Relaxed surfaces of CaNiO3 (Pnma)

Miller indices refer to the conventional cell with roughly a = 4.8 Å, b = 5.2 Å, c = 8.7 Å. A slab's termination, or an adsorbate's site, needn't be the most stable one. Unless it was free, the lattice is the bulk crystal's, which may come from another functional.

A (012) slab (16 Ca, 16 Ni and 48 O atoms), relaxed in r2SCAN+U with the first 28 atoms held:
80
Lattice="4.8459 0 0 0 13.5871 0 0 0 27.8829" pbc="T T F"
O 1.826 13.032 11.678
O 0.597 6.367 11.785
Ca 3.623 0.986 11.999
O 3.013 7.761 12.021
Ca 1.223 3.929 12.543
O 1.833 10.741 12.521
O 4.249 12.134 12.757
O 3.02 5.469 12.864
Ni 1.83 6.854 13.109
Ni 4.253 6.859 13.103
O 0.597 8.244 13.349
O 1.826 1.579 13.456
O 4.256 2.973 13.691
Ca 3.646 9.785 13.669
O 0.59 5.953 14.192
Ca 1.2 12.728 14.214
O 3.02 7.346 14.427
O 4.249 0.681 14.534
Ni 0.593 2.066 14.779
Ni 3.015 2.071 14.774
O 1.826 3.456 15.019
O 0.597 10.378 15.126
Ca 3.623 4.997 15.339
O 3.013 11.772 15.362
O 1.833 1.165 15.862
Ca 1.223 7.94 15.884
O 4.249 2.558 16.098
O 3.02 9.48 16.205
O 1.856 12.178 7.507
O 0.515 12.105 7.615
O 4.463 8.84 7.74
Ca 1.106 4.714 7.917
O 4.473 6.352 7.983
Ni 0.851 7.698 8.275
Ni 3.239 7.671 8.269
O 0.696 2.363 8.454
Ca 3.515 10.779 8.486
O 2.073 8.974 8.723
O 3.074 3.781 8.769
O 2.03 6.527 9
Ca 1.179 0.048 9.236
O 3.073 1.407 9.577
Ni 1.895 2.792 9.81
Ni 4.304 2.782 9.764
O 0.643 4.179 10.105
O 1.812 11.202 10.121
O 4.23 12.557 10.341
Ca 3.592 5.601 10.395
O 0.639 1.855 10.841
Ca 1.336 8.891 10.954
O 3.092 3.26 11.145
O 4.244 10.246 11.155
Ni 0.584 11.657 11.426
Ni 3.012 11.655 11.427
Ni 1.833 10.858 16.456
Ni 4.262 10.855 16.457
O 1.754 5.665 16.738
O 0.602 12.266 16.728
Ca 3.51 0.034 16.929
O 4.207 7.07 17.042
Ca 1.254 3.325 17.488
O 0.616 9.955 17.542
O 4.203 4.746 17.778
O 3.034 11.31 17.762
Ni 0.541 6.143 18.119
Ni 2.95 6.134 18.073
O 1.773 7.519 18.306
Ca 3.667 8.878 18.647
O 2.816 2.398 18.883
O 1.772 5.145 19.114
O 2.772 13.538 19.16
O 4.15 6.563 19.429
Ca 1.331 11.733 19.397
Ni 3.994 1.228 19.608
Ni 1.607 1.254 19.614
O 0.373 2.573 19.9
Ca 3.739 4.211 19.966
O 0.383 0.086 20.143
O 4.331 10.407 20.267
O 2.99 10.334 20.376

A (111) slab (16 Ca, 16 Ni and 48 O atoms), relaxed in r2SCAN+U with the first 29 atoms held:
80
Lattice="7.1226 0 0 3.2969 9.3928 0 0 0 28.2058" pbc="T T F"
O 2.097 1.844 11.946
Ni 3.801 2.505 12.172
Ca 7.776 4.012 12.306
Ca 5.878 8.714 12.291
O 5.536 3.186 12.371
Ca 4.23 5.374 12.845
O 6.47 6.199 12.78
Ca 6.128 0.671 12.86
Ni 8.205 6.88 12.979
O 2.786 7.542 13.205
O 3.887 1.215 13.484
O 2.996 3.489 13.51
Ni 2.153 1.841 13.819
O 1.348 0.202 14.086
O 7.571 2.472 14.12
O 8.261 5.571 14.318
O 7.361 7.841 14.353
Ni 6.556 6.202 14.62
O 5.713 4.554 14.928
O 4.822 6.827 14.954
O 5.923 0.501 15.233
Ni 0.504 1.163 15.46
Ca 4.479 2.669 15.594
Ca 9.704 7.371 15.578
O 2.239 1.843 15.659
Ca 8.056 4.031 16.132
O 3.173 4.857 16.067
Ca 6.128 8.721 16.148
Ni 4.908 5.537 16.266
O 3.881 0.727 7.607
O 7.738 8.783 7.623
Ni 5.907 8.813 7.825
O 1.487 3.302 7.869
O 0.99 0.146 8.373
O 5.237 7.169 8.381
O 5.472 3.108 8.646
O 1.739 4.489 8.646
Ni 7.144 3.869 8.868
Ca 5.955 0.672 8.978
Ca 4.008 5.39 9.153
O 9.719 7.488 9.465
Ca 2.374 1.774 9.597
Ca 7.34 6.956 9.73
Ni 4.385 8.221 9.663
O 6.257 4.881 10.126
O 6.048 8.871 10.058
O 7.244 2.596 10.256
Ni 5.472 3.18 10.507
O 4.669 1.536 10.794
O 3.737 3.784 10.798
O 4.411 6.889 11.022
O 3.491 9.18 11.024
Ni 2.716 7.535 11.308
O 8.99 5.888 11.622
O 8.112 8.175 11.675
O 6.613 6.214 16.495
O 3.897 9.238 16.742
O 6.851 2.135 16.83
Ni 5.998 0.472 17.12
O 8.451 8.248 17.37
O 4.338 1.165 17.455
O 4.996 4.254 17.631
O 4.05 6.503 17.639
Ni 3.259 4.847 17.935
O 2.488 3.169 18.209
O 8.613 5.457 18.312
O 5.899 8.705 18.49
Ca 1.233 1.338 18.612
Ca 6.231 6.248 18.838
Ni 7.643 9.216 18.788
O 6.15 0.427 18.981
Ca 4.923 2.643 19.299
Ca 2.767 7.281 19.445
Ni 1.622 4.102 19.574
O 7.212 3.28 19.677
O 3.315 4.822 19.794
O 7.682 7.829 20.016
O 3.558 0.871 20.103
Ni 5.93 8.652 20.374
O 4.86 7.32 20.478

A (011) slab (12 Ca, 12 Ni and 36 O atoms), relaxed in r2SCAN+U with the first 20 atoms held:
60
Lattice="4.8459 0 0 0 10.142 0 0 0 26.9629" pbc="T T F"
Ca 1.2 1.602 11.986
Ca 1.223 6.673 11.986
O 1.826 4.155 12.073
O 0.597 9.226 12.073
O 3.013 0.321 12.754
O 4.249 2.951 12.796
O 4.256 5.392 12.754
O 3.02 8.022 12.796
Ni 0.593 4.178 13.483
Ni 3.015 4.185 13.48
Ni 1.83 9.249 13.483
Ni 4.253 9.256 13.48
O 0.597 0.341 14.167
O 1.833 2.97 14.208
O 1.826 5.412 14.167
O 0.59 8.041 14.208
O 4.249 4.208 14.89
O 3.02 9.279 14.89
Ca 3.646 1.69 14.977
Ca 3.623 6.761 14.977
O 1.748 1.494 7.577
O 0.675 6.565 7.577
Ca 1.208 4.037 7.827
Ca 1.215 9.108 7.827
O 4.225 0.241 8.343
O 4.227 2.756 8.336
O 3.044 5.312 8.343
O 3.042 7.827 8.336
Ni 0.554 1.499 9.004
Ni 2.99 1.501 8.96
Ni 1.869 6.57 9.004
Ni 4.279 6.572 8.96
O 1.809 0.276 9.702
O 1.805 2.723 9.696
O 0.614 5.347 9.702
O 0.617 7.794 9.696
O 4.199 1.508 10.418
O 3.07 6.579 10.418
Ca 3.631 4.078 10.522
Ca 3.638 9.149 10.522
Ca 1.208 4.285 16.441
Ca 1.215 9.356 16.441
O 0.647 1.784 16.544
O 1.776 6.855 16.544
O 3.04 0.569 17.267
O 3.037 3.016 17.261
O 4.228 5.64 17.267
O 4.232 8.087 17.261
Ni 1.856 1.791 18.003
Ni 4.292 1.793 17.959
Ni 0.567 6.862 18.003
Ni 2.977 6.864 17.959
O 0.619 0.536 18.627
O 0.621 3.051 18.62
O 1.804 5.607 18.627
O 1.802 8.122 18.62
Ca 3.631 4.326 19.136
Ca 3.638 9.397 19.136
O 3.098 1.797 19.386
O 4.17 6.868 19.386

A (111) slab (16 Ca, 16 Ni and 48 O atoms), relaxed in r2SCAN+U with the first 29 atoms held:
80
Lattice="7.1226 0 0 3.2969 9.3928 0 0 0 28.1369" pbc="T T F"
O 2.097 1.844 11.911
Ni 3.801 2.505 12.137
O 5.536 3.186 12.336
Ca 7.776 4.012 12.271
Ca 5.878 8.714 12.256
O 6.47 6.199 12.745
Ca 6.128 0.671 12.825
Ca 4.23 5.374 12.81
Ni 8.205 6.88 12.944
O 2.786 7.542 13.17
O 3.887 1.215 13.45
O 2.996 3.489 13.475
Ni 2.153 1.841 13.784
O 1.348 0.202 14.051
O 7.571 2.472 14.086
O 8.261 5.571 14.284
O 7.361 7.841 14.318
Ni 6.556 6.202 14.585
O 5.713 4.554 14.894
O 4.822 6.827 14.92
O 5.923 0.501 15.199
Ni 0.504 1.163 15.425
Ca 9.704 7.371 15.544
O 2.239 1.843 15.624
Ca 4.479 2.669 15.559
O 3.173 4.857 16.033
Ca 8.056 4.031 16.098
Ca 6.128 8.721 16.113
Ni 4.908 5.537 16.232
O 3.88 0.769 7.599
O 7.741 8.827 7.566
O 7.814 5.289 7.813
Ni 5.916 8.837 7.798
O 5.221 7.198 8.342
O 1.007 0.188 8.354
O 5.358 3.351 8.613
O 1.669 4.637 8.651
Ni 7.11 3.905 8.829
Ca 5.955 0.639 8.989
Ca 3.987 5.424 9.107
O 9.735 7.551 9.432
Ca 2.379 1.711 9.64
Ca 7.395 6.896 9.587
Ni 4.398 8.239 9.637
O 6.075 8.861 10.021
O 7.176 2.545 10.06
O 6.324 4.872 10.262
Ni 5.447 3.212 10.466
O 4.63 1.565 10.719
O 3.717 3.823 10.794
O 4.415 6.901 10.98
O 3.511 9.196 11.015
Ni 2.721 7.549 11.279
O 9.002 5.899 11.594
O 8.121 8.183 11.645
O 6.612 6.214 16.465
O 3.897 9.239 16.708
O 6.851 2.135 16.796
Ni 5.998 0.472 17.086
O 8.451 8.248 17.336
O 4.337 1.165 17.421
O 4.995 4.253 17.597
O 4.049 6.502 17.606
Ni 3.259 4.846 17.901
O 2.487 3.169 18.174
O 8.613 5.457 18.278
O 5.898 8.705 18.456
Ca 1.231 1.338 18.58
Ca 6.231 6.248 18.803
Ni 7.642 9.217 18.754
O 6.149 0.428 18.947
Ca 4.922 2.644 19.266
Ca 2.767 7.281 19.41
Ni 1.621 4.103 19.539
O 7.211 3.281 19.643
O 3.316 4.82 19.76
O 7.682 7.83 19.982
O 3.558 0.872 20.069
Ni 5.93 8.652 20.34
O 4.86 7.321 20.445

A (001) slab (8 Ca, 8 Ni and 24 O atoms), relaxed in r2SCAN+U:
40
Lattice="4.8459 0 0 0 5.2201 0 0 0 30.9461" pbc="T T F"
O 4.213 1.305 7.505
Ca 3.678 3.915 7.805
O 1.838 0.045 8.268
O 1.838 2.565 8.268
Ni 0.605 1.305 8.89
Ni 3.013 1.305 8.924
O 4.261 0.08 9.62
O 4.261 2.53 9.62
O 1.817 1.305 10.351
Ca 1.204 3.915 10.423
Ca 3.642 1.305 11.837
O 3.019 3.915 11.888
O 0.595 2.693 12.601
O 0.595 5.137 12.601
Ni 1.831 3.915 13.306
Ni 4.254 3.915 13.3
O 3.019 2.693 14.002
O 3.019 5.137 14.002
Ca 1.221 1.305 14.736
O 0.592 3.915 14.713
O 4.254 1.305 16.233
Ca 3.625 3.915 16.21
O 1.827 0.083 16.944
O 1.827 2.527 16.944
Ni 0.592 1.305 17.647
Ni 3.015 1.305 17.64
O 4.251 0.083 18.345
O 4.251 2.527 18.345
O 1.827 1.305 19.058
Ca 1.204 3.915 19.109
Ca 3.642 1.305 20.523
O 3.029 3.915 20.595
O 0.585 2.69 21.326
O 0.585 5.141 21.326
Ni 1.833 3.915 22.022
Ni 4.241 3.915 22.056
O 3.008 2.655 22.678
O 3.008 5.175 22.678
Ca 1.168 1.305 23.141
O 0.633 3.915 23.441

A (111) slab (16 Ca, 16 Ni and 48 O atoms), relaxed in r2SCAN+U with the first 30 atoms held:
80
Lattice="7.1226 0 0 3.2969 9.3928 0 0 0 27.9733" pbc="T T F"
O 5.394 3.187 11.713
Ni 7.098 3.848 11.939
Ca 5.878 0.664 12.058
O 1.71 4.529 12.138
Ca 3.95 5.355 12.073
O 9.767 7.542 12.547
Ca 2.302 2.014 12.627
Ca 7.527 6.717 12.612
Ni 4.379 8.223 12.746
O 6.083 8.885 12.972
O 7.184 2.558 13.252
O 6.293 4.831 13.277
Ni 5.45 3.184 13.586
O 4.645 1.545 13.853
O 3.746 3.815 13.888
O 4.435 6.914 14.086
O 3.535 9.184 14.12
Ni 2.731 7.545 14.387
O 9.01 5.897 14.696
O 8.119 8.17 14.722
O 2.097 1.844 15.001
Ni 3.801 2.505 15.227
Ca 5.878 8.714 15.346
O 5.536 3.186 15.426
Ca 7.776 4.012 15.361
O 6.47 6.199 15.835
Ca 6.128 0.671 15.915
Ca 4.23 5.374 15.9
Ni 8.205 6.88 16.034
O 2.786 7.542 16.26
O 0.556 0.165 7.676
O 6.811 2.492 7.679
Ni 6.094 0.894 7.876
O 4.274 1.567 8.205
O 8.498 8.579 8.176
Ca 1.828 1.91 8.426
O 1.609 4.568 8.407
O 4.884 5.88 8.495
Ni 3.286 5.277 8.68
Ca 7.154 6.788 8.897
O 5.95 8.896 9.268
Ni 4.365 0.219 9.445
Ca 5.632 3.307 9.356
Ca 3.654 8.201 9.409
O 6.074 0.877 9.673
O 3.408 4.031 9.939
O 2.42 6.229 9.916
Ni 1.612 4.526 10.271
O 7.972 2.891 10.555
O 7.028 5.14 10.571
O 7.735 8.25 10.804
O 3.563 1.136 10.889
Ni 6.039 8.898 11.105
O 0.992 0.129 11.444
O 5.18 7.235 11.394
O 3.891 1.206 16.529
O 3 3.494 16.579
Ni 2.141 1.831 16.868
O 1.321 0.2 17.084
O 7.568 2.479 17.169
O 8.275 5.589 17.402
O 7.331 7.838 17.419
Ni 6.568 6.203 17.703
O 4.772 6.698 18.034
O 5.76 4.499 18.057
O 5.932 0.459 18.3
Ni 0.519 1.117 18.529
Ca 4.527 2.527 18.564
Ca 9.671 7.422 18.617
O 2.23 1.833 18.706
Ca 8.149 3.94 19.076
Ni 4.894 5.451 19.293
O 3.296 4.849 19.478
Ca 6.352 8.819 19.547
O 6.571 6.16 19.567
O 6.805 2.149 19.798
O 3.907 9.162 19.768
Ni 5.912 0.442 20.097
O 4.328 1.171 20.298
O 8.492 8.236 20.294

A (110) slab (12 Ca, 12 Ni and 36 O atoms), relaxed in r2SCAN+U with the first 24 atoms held:
60
Lattice="7.1226 0 0 0 8.6955 0 0 0 25.7136" pbc="T T F"
O 4.435 1.472 11.061
Ni 2.731 2.17 11.102
O 6.293 7.934 11.101
O 0.996 2.876 11.175
Ca 5.878 3.615 11.548
Ca 2.302 5.08 11.564
O 0.061 5.82 11.936
O 1.887 0.761 12.011
Ni 5.45 6.525 12.009
O 3.746 7.223 12.05
O 2.786 2.876 12.837
Ni 1.082 2.178 12.878
O 4.645 5.109 12.876
O 6.47 1.472 12.951
Ca 4.23 0.732 13.323
Ca 0.653 7.963 13.34
O 5.536 7.223 13.712
O 0.238 3.586 13.787
O 2.097 5.82 13.826
Ni 3.801 6.518 13.785
O 1.138 1.472 14.613
Ni 6.556 2.17 14.654
O 4.822 2.876 14.727
O 2.996 7.934 14.652
O 0.087 3.431 7.033
Ni 6.153 2.214 7.634
O 4.333 3.028 7.651
Ca 2.165 3.633 8.147
Ca 5.64 4.985 8.14
O 3.259 5.957 8.105
Ni 1.652 6.537 8.448
O 5.258 0.791 8.479
O 7.052 7.202 8.474
O 2.616 1.494 9.348
Ni 4.402 2.193 9.309
O 0.849 5.124 9.331
O 6.131 2.841 9.37
Ca 4.063 7.996 9.827
Ca 0.36 0.741 9.925
O 1.723 7.315 10.116
O 3.534 3.602 10.239
Ni 7.113 6.537 10.218
O 5.398 5.832 10.255
Ca 2.51 3.746 15.135
Ca 6.185 5.025 15.225
O 3.862 5.817 15.489
O 5.662 0.757 15.554
Ni 2.14 6.579 15.591
O 0.44 7.299 15.612
Ni 4.909 2.181 16.418
O 6.61 2.844 16.379
O 1.271 5.205 16.418
Ca 0.903 0.728 16.812
O 3.11 1.916 16.783
Ca 4.646 7.597 16.971
O 2.226 7.423 17.228
O 3.621 3.176 17.261
O 5.964 5.854 17.27
Ni 0.384 6.675 17.291
O 6.724 8.11 18.003

A (110) slab (12 Ca, 12 Ni and 36 O atoms), relaxed in r2SCAN+U with the first 28 atoms held:
60
Lattice="7.1226 0 0 0 8.6955 0 0 0 26.5398" pbc="T T F"
O 1.71 7.223 10.987
O 3.535 3.586 11.061
O 5.394 5.82 11.101
Ni 7.098 6.518 11.06
O 4.435 1.472 11.888
Ni 2.731 2.17 11.928
O 6.293 7.934 11.927
O 0.996 2.876 12.002
Ca 5.878 3.615 12.374
Ca 2.302 5.08 12.39
O 1.887 0.761 12.837
O 0.061 5.82 12.762
Ni 5.45 6.525 12.836
O 3.746 7.223 12.876
Ni 1.082 2.178 13.704
O 2.786 2.876 13.663
O 4.645 5.109 13.703
O 6.47 1.472 13.777
Ca 4.23 0.732 14.15
Ca 0.653 7.963 14.166
O 5.536 7.223 14.538
O 0.238 3.586 14.613
Ni 3.801 6.518 14.611
O 2.097 5.82 14.652
O 1.138 1.472 15.439
Ni 6.556 2.17 15.48
O 2.996 7.934 15.478
O 4.822 2.876 15.553
O 6.864 3.816 7.749
O 0.545 1.541 8.442
Ni 6.116 2.353 8.424
O 4.265 3.06 8.48
Ca 1.861 3.275 8.748
Ca 5.429 5.119 8.891
O 3.341 6.396 8.965
O 5.238 0.846 9.291
Ni 1.679 6.527 9.341
O 7.057 7.135 9.319
Ni 4.372 2.223 10.122
O 6.066 2.959 10.106
O 2.661 1.456 10.22
O 0.933 5.123 10.163
Ca 0.325 0.707 10.49
Ca 4.07 8.068 10.641
Ca 2.462 3.721 15.899
Ca 6.207 5.055 16.05
O 3.871 5.804 16.319
O 5.599 0.775 16.376
Ni 2.159 6.57 16.418
O 0.466 7.307 16.434
Ni 4.853 2.18 17.199
O 6.597 2.787 17.22
O 1.294 5.194 17.249
Ca 1.103 0.772 17.649
O 3.191 2.049 17.574
Ca 4.671 7.623 17.792
O 5.987 5.889 18.098
Ni 0.416 6.701 18.115
O 2.267 7.408 18.06
O 6.79 8.164 18.791

A (112) slab (16 Ca, 16 Ni and 48 O atoms), relaxed in r2SCAN+U with the first 28 atoms held:
80
Lattice="7.1226 0 0 -0.5288 11.2278 0 0 0 26.0421" pbc="T T F"
O 2.645 4.745 11.047
O 3.746 0.788 11.237
Ca 2.053 7.293 11.315
Ni 4.379 5.338 11.436
O 1.568 9.805 11.724
O 6.083 5.904 11.846
Ni 3.272 10.372 12.134
O 4.435 3.694 12.334
Ca 5.599 8.417 12.255
O 5.007 10.965 12.524
O 1.887 2.543 12.619
Ca 0.653 0.545 12.703
Ni 2.731 4.209 12.807
O 3.535 5.854 13.031
O 3.358 8.754 13.011
O 0.996 4.709 13.31
O 0.819 7.609 13.29
Ni 1.624 9.254 13.514
Ca 4.23 1.69 13.617
O 2.468 10.92 13.701
O 6.47 2.498 13.797
O -0.08 9.769 13.987
Ca 5.878 5.046 14.066
Ni 1.082 3.091 14.187
O 5.394 7.559 14.474
O 2.786 3.657 14.597
Ni -0.024 8.125 14.885
Ca 2.302 6.17 15.005
O 3.405 2.851 7.665
O 1.051 0.873 7.922
O 0.406 9.236 7.902
O 2.72 4.076 7.993
Ni 1.608 2.578 8.072
O 5.778 7.18 8.343
O -0.08 2.994 8.51
Ca 3.62 6.176 8.535
Ni 0.522 7.674 8.689
Ca 5.524 9.602 8.709
O 5.399 0.73 8.963
O 2.256 7.963 9.045
Ni -0.021 1.374 9.361
Ca 1.688 10.411 9.41
O 0.589 5.979 9.543
O 1.71 2.137 9.802
O 5.158 4.846 9.833
Ca 4.097 2.722 9.956
Ni 6.025 6.489 10.049
O -0.217 8.109 10.276
O -0.446 10.985 10.31
O 4.106 9.84 10.53
O 4.297 6.988 10.626
Ni 5.452 0.264 10.758
Ca 0.382 3.976 10.754
O 6.245 1.95 10.914
O 1.136 1.462 15.108
O 1.704 8.728 15.3
O 5.719 0.339 15.456
Ni 6.559 1.997 15.598
Ca 3.964 9.516 15.562
O 0.316 3.627 15.814
O 0.081 6.508 15.767
O 4.718 5.277 15.917
O 4.823 2.555 16.098
Ni 5.401 6.939 16.267
Ca 0.279 10.685 16.279
O 3.099 0.344 16.541
O 6.257 8.675 16.451
Ca 2.56 2.85 16.731
O 3.699 7.468 16.651
Ni 4.894 0.951 17.021
O 6.626 1.532 17.393
Ca 5.995 4.214 17.4
O 2.016 5.604 17.735
Ca 0.709 7.527 17.843
O 4.272 10.547 17.872
Ni 3.636 6.251 17.968
O 5.566 6.43 18.06
O 1.432 9.771 18.211
Ni 2.606 11.038 18.231
O 3.857 1.514 18.463

A (112) slab (16 Ca, 16 Ni and 48 O atoms), relaxed in r2SCAN+U:
80
Lattice="7.1226 0 0 -0.5288 11.2278 0 0 0 25.7635" pbc="T T F"
O 0.958 0.898 7.572
O 0.367 9.219 7.623
Ni 1.669 2.559 7.842
O 2.901 3.778 7.874
O 5.765 7.15 8.078
O -0.002 3.002 8.24
Ca 3.457 5.949 8.368
Ni 0.504 7.657 8.407
Ca 5.465 9.541 8.416
O 5.352 0.778 8.687
O 2.237 7.942 8.774
Ni -0.036 1.355 9.066
Ca 1.64 10.389 9.114
O 0.594 5.955 9.24
O 1.74 2.005 9.523
O 5.173 4.827 9.575
Ca 4.066 2.742 9.743
Ni 6.03 6.468 9.768
O -0.219 8.091 9.993
O -0.495 10.955 9.97
O 4.037 9.863 10.214
O 4.327 6.981 10.39
Ni 5.427 0.26 10.472
Ca 0.422 3.957 10.484
O 6.273 1.923 10.654
O 2.665 4.824 10.759
O 3.75 0.8 11.01
Ca 2.016 7.301 11.042
Ni 4.421 5.333 11.193
O 1.519 9.851 11.47
O 6.152 5.845 11.556
Ni 3.248 10.369 11.849
O 4.436 3.656 12.018
Ca 5.547 8.437 12.017
O 4.999 10.904 12.236
O 1.861 2.572 12.311
Ca 0.628 0.569 12.386
Ni 2.752 4.204 12.525
O 3.3 8.719 12.683
O 3.625 5.807 12.804
O 0.73 7.655 12.959
O 1.055 4.743 13.08
Ni 1.603 9.259 13.238
Ca 4.255 1.666 13.378
O 6.478 2.559 13.527
O 2.493 10.891 13.453
Ca 5.93 5.026 13.747
O -0.082 9.806 13.746
Ni 1.107 3.094 13.914
O 5.325 7.618 14.207
O 2.836 3.612 14.293
Ni -0.066 8.13 14.571
Ca 2.339 6.162 14.722
O 1.133 1.435 14.754
O 1.69 8.638 15.004
O 5.733 0.312 15.11
Ni 6.579 1.975 15.292
Ca 3.933 9.506 15.28
O 0.028 6.482 15.373
O 0.318 3.6 15.549
O 4.85 2.507 15.794
O 4.574 5.371 15.77
Ni 5.448 6.995 15.996
Ca 0.288 10.72 16.02
O 3.144 0.23 16.241
O 6.304 8.635 16.188
O 3.761 7.508 16.524
Ca 2.714 3.074 16.65
Ni 4.919 0.88 16.697
O 2.118 5.521 16.989
O 6.654 1.457 17.076
Ca 6.012 3.921 17.347
Ni 3.851 5.806 17.356
Ca 0.898 7.514 17.396
O 4.356 10.461 17.524
O 5.713 6.313 17.685
O 1.454 9.685 17.889
Ni 2.686 10.903 17.922
O 3.988 4.244 18.14
O 3.926 1.337 18.192

A (132) slab (28 Ca, 28 Ni and 84 O atoms), relaxed in r2SCAN+U with the first 56 atoms held:
140
Lattice="11.2403 0 0 -2.5486 12.769 0 0 0 25.8918" pbc="T T F"
Ni 7.221 2.252 10.844
O 3.761 4.045 10.904
O 6.666 4.042 10.949
Ca 6.292 6.361 10.902
O 8.825 5.823 11.009
Ni 1.09 1.251 11.219
Ca 5.107 9.926 11.152
O 8.866 3.036 11.281
O 7.098 11.184 11.546
Ni 6.182 0.201 11.608
Ca -0.382 4.294 11.675
O 7.14 8.397 11.817
Ca -1.568 7.86 11.925
O -1.942 10.179 11.878
O 0.964 10.176 11.923
Ni 8.743 11.968 11.983
O 10.706 0.945 12.108
O 1.63 2.737 12.165
O 1.005 7.389 12.195
O 3.169 9.181 12.252
Ca 4.203 2.266 12.434
Ni 2.584 10.926 12.377
O -0.877 12.719 12.436
O 6.736 1.728 12.542
O 2.028 12.716 12.481
Ca 3.017 5.831 12.684
Ni 7.693 9.925 12.751
O 4.228 11.71 12.814
O 5.009 7.089 13.078
Ni 1.545 8.875 13.14
Ca 8.769 0.199 13.208
O 5.05 4.302 13.35
O 7.209 6.084 13.411
Ca 7.583 3.765 13.458
O -1.126 6.081 13.456
Ni 6.654 7.873 13.515
O 6.068 9.619 13.64
O 10.156 3.294 13.727
O 8.233 11.411 13.697
O 1.08 5.086 13.784
Ni 0.494 6.831 13.909
O -0.061 8.621 14.014
O 8.274 8.624 13.969
Ca -0.435 10.94 13.967
O 2.098 10.402 14.075
Ca 0.928 1.736 14.217
Ni 5.604 5.83 14.284
O 2.139 7.615 14.346
O 2.92 2.994 14.611
Ni -0.544 4.78 14.673
Ca 4.131 8.873 14.74
O 2.961 0.207 14.882
O 5.12 1.989 14.943
O 8.026 1.985 14.988
Ni 4.565 3.778 15.048
Ca 2.946 12.439 14.99
O 5.159 2.176 7.539
O 3.588 11.225 7.477
O -1.166 6.919 7.681
O 6.313 12.138 7.82
Ca 3.215 1.617 8.024
Ni 2.059 10.602 8.183
O 7.601 12.524 8.19
O 3.131 9.011 8.304
Ni 4.618 9.978 8.272
Ca 6.198 0.477 8.412
Ca 5.914 3.936 8.426
Ca 0.623 5.363 8.379
O 6.187 10.823 8.377
O 1.374 12.281 8.398
O 2.462 6.569 8.521
Ni -0.676 8.413 8.633
O 0.514 9.693 8.58
O 2.573 3.836 8.715
Ni 4.006 7.502 8.846
O 7.682 5.609 8.906
O 4.797 5.816 8.887
O 7.802 2.738 9.13
O 9.937 4.642 9.25
Ni 9.31 6.387 9.29
O 5.398 8.606 9.301
O 8.908 8.264 9.386
Ca 8.207 10.496 9.494
Ni 3.195 5.358 9.688
Ca 9.762 1.365 9.795
O -0.253 7.188 9.866
O 0.469 2.528 10.037
Ni 8.301 4.302 10.064
Ca 1.787 8.303 10.263
O -1.955 12.447 10.286
O 2.712 1.513 10.368
O 5.575 1.503 10.441
Ni 2.14 3.301 10.433
Ca 0.639 12.013 10.506
O 1.55 5.035 10.584
O 7.803 0.495 10.708
O 3.644 6.861 10.677
O 3.102 11.43 10.673
O 3.983 5.536 15.183
O 6.136 7.369 15.219
O 5.594 11.939 15.215
O 10.236 0.996 15.308
Ca 8.599 6.787 15.386
Ni 9.646 2.73 15.459
O 6.211 4.527 15.451
O 9.074 4.518 15.524
O -0.048 6.353 15.606
Ca 7.45 10.497 15.629
Ni 3.485 1.729 15.828
O 0.077 3.502 15.854
O -1.749 11.612 16.025
Ca 2.024 4.665 16.097
Ni 8.591 0.673 16.204
Ca 1.031 8.303 16.398
O 0.33 10.535 16.506
O 1.85 1.389 16.642
O 3.84 10.194 16.591
Ni -0.073 12.413 16.602
O 3.985 3.293 16.762
O 6.99 0.214 17.005
O 4.104 0.421 16.986
Ni 5.232 11.298 17.046
O 9.213 2.195 17.177
O 8.724 9.107 17.312
Ni -1.327 10.386 17.259
O 6.775 12.231 17.371
Ca -0.077 0.667 17.513
Ca 5.872 2.094 17.466
Ca 5.588 5.554 17.48
O 7.863 6.518 17.494
O 3.051 7.976 17.514
Ni 4.619 8.821 17.62
O 6.106 9.789 17.588
O 1.637 6.275 17.702
Ni 7.179 8.198 17.709
Ca 8.571 4.414 17.868
O 2.924 6.661 18.072
O -0.837 11.881 18.21
O 6.628 3.855 18.353
O 5.65 7.575 18.414

A (102) slab (16 Ca, 16 Ni and 48 O atoms), relaxed in r2SCAN+U with the first 29 atoms held:
80
Lattice="5.2201 0 0 0 13.0208 0 0 0 27.9646" pbc="T T F"
O 3.915 10.583 11.831
Ni 3.915 12.409 12.095
Ca 3.915 3.599 12.217
Ca 1.305 10.093 12.232
O 3.915 1.252 12.316
O 1.305 3.148 12.661
Ca 3.915 7.328 12.744
Ca 1.305 0.801 12.759
Ni 1.305 5.012 12.881
O 1.305 6.838 13.145
O 2.694 11.99 13.409
O 5.136 11.99 13.409
Ni 3.915 10.601 13.708
O 2.694 9.249 13.982
O 5.136 9.249 13.982
O 0.084 4.565 14.23
O 2.526 4.565 14.23
Ni 1.305 3.213 14.505
O 0.084 1.824 14.803
O 2.526 1.824 14.803
O 3.915 6.976 15.067
Ni 3.915 8.802 15.331
Ca 1.305 6.486 15.468
Ca 3.915 13.013 15.453
O 3.915 10.666 15.552
O 1.305 12.562 15.897
Ca 3.915 3.721 15.981
Ca 1.305 10.215 15.996
Ni 1.305 1.405 16.117
O 2.516 11.709 7.545
O 1.138 12.08 7.577
O 0.559 3.126 7.958
Ni 1.489 10.303 8.003
O 2.605 8.901 8.356
O 0.101 9.144 8.405
O 4.138 1.176 8.632
Ca 1.35 1.097 8.869
Ni 4.262 3.041 8.873
O 3.877 4.806 8.927
Ca 4.015 7.087 9.135
O 1.264 6.757 9.416
Ca 1.547 4.43 9.523
Ca 3.964 10.972 9.538
Ni 1.355 8.594 9.65
O 1.491 10.438 9.857
O 2.787 2.59 10.096
O 5.205 2.574 10.33
Ni 3.963 1.19 10.46
O 2.73 12.851 10.696
O 5.164 12.819 10.774
O 2.574 8.112 10.988
O 0.118 8.2 11.024
Ni 1.307 6.815 11.276
O 2.533 5.437 11.58
O 0.073 5.45 11.577
O 1.324 3.235 16.389
O 2.679 8.376 16.652
O 5.147 8.397 16.651
Ni 3.945 6.999 16.941
O 2.744 5.641 17.233
O 5.209 5.703 17.212
O 0.032 0.931 17.452
O 2.468 0.978 17.508
Ni 1.257 12.626 17.777
O 0.071 11.165 18.055
O 2.595 11.331 18.172
O 4.081 3.401 18.306
Ca 3.813 9.403 18.449
Ni 4.014 5.231 18.587
Ca 1.53 3.056 18.703
O 3.978 7.103 18.803
Ca 1.376 6.703 19.091
Ca 3.834 0.206 19.167
O 1.55 9.071 19.448
Ni 1.29 10.809 19.405
O 1.132 12.637 19.647
O 2.749 4.842 19.84
O 0.056 4.824 19.859
Ni 4.014 3.448 20.161
O 3.053 2.044 20.316
